Relaxed surfaces of Ti5VC6 (C2/m)

Miller indices refer to the conventional cell with roughly a = 5.3 Å, b = 9.1 Å, c = 5.3 Å, beta = 109.5°. A slab's termination, or an adsorbate's site, needn't be the most stable one. Unless it was free, the lattice is the bulk crystal's, which may come from another functional.

A (10-1) slab (30 C, 25 Ti and 5 V atoms), relaxed in r2SCAN:
60
Lattice="6.0727 0 0 0 9.1078 0 0 0 23.343" pbc="T T F"
C 3.031 0 7.329
C 0.004 0 7.368
Ti 1.516 1.52 7.448
C 3.067 3.072 7.354
C 6.043 3.068 7.351
C 3.067 6.036 7.354
C 6.043 6.04 7.351
Ti 1.516 7.587 7.448
Ti 4.557 1.531 7.451
Ti 1.519 4.554 7.468
Ti 4.557 7.577 7.451
V 4.552 4.554 7.562
Ti 3.038 0 9.55
C 1.498 1.5 9.506
C 4.576 1.495 9.509
C 1.52 4.554 9.543
C 4.552 4.554 9.487
C 1.498 7.608 9.506
C 4.576 7.613 9.509
V 6.068 0 9.552
Ti 0.01 3.026 9.558
Ti 3.026 3.021 9.557
Ti 0.01 6.082 9.558
Ti 3.026 6.086 9.557
C 6.07 0 11.642
C 3.037 0 11.701
Ti 1.517 1.51 11.672
Ti 4.554 1.519 11.672
C 0.018 3.055 11.671
C 3.016 3.055 11.672
V 1.517 4.554 11.672
Ti 4.554 4.554 11.672
C 0.018 6.053 11.671
C 3.016 6.053 11.672
Ti 1.517 7.598 11.672
Ti 4.554 7.589 11.672
V 3.039 0 13.791
Ti 6.069 0 13.793
C 1.536 1.5 13.837
C 4.531 1.495 13.834
Ti 0.009 3.021 13.786
Ti 3.025 3.026 13.785
C 1.515 4.554 13.8
Ti 0.009 6.086 13.786
Ti 3.025 6.082 13.785
C 1.536 7.608 13.837
C 4.531 7.613 13.834
C 4.555 4.554 13.856
V 4.555 4.554 15.781
Ti 1.518 1.52 15.895
Ti 4.55 1.531 15.892
Ti 1.516 4.554 15.875
Ti 1.518 7.587 15.895
Ti 4.55 7.577 15.892
C 0.003 0 16.014
C 3.03 0 15.975
C 3.065 3.068 15.992
C 6.04 3.072 15.989
C 3.065 6.04 15.992
C 6.04 6.036 15.989
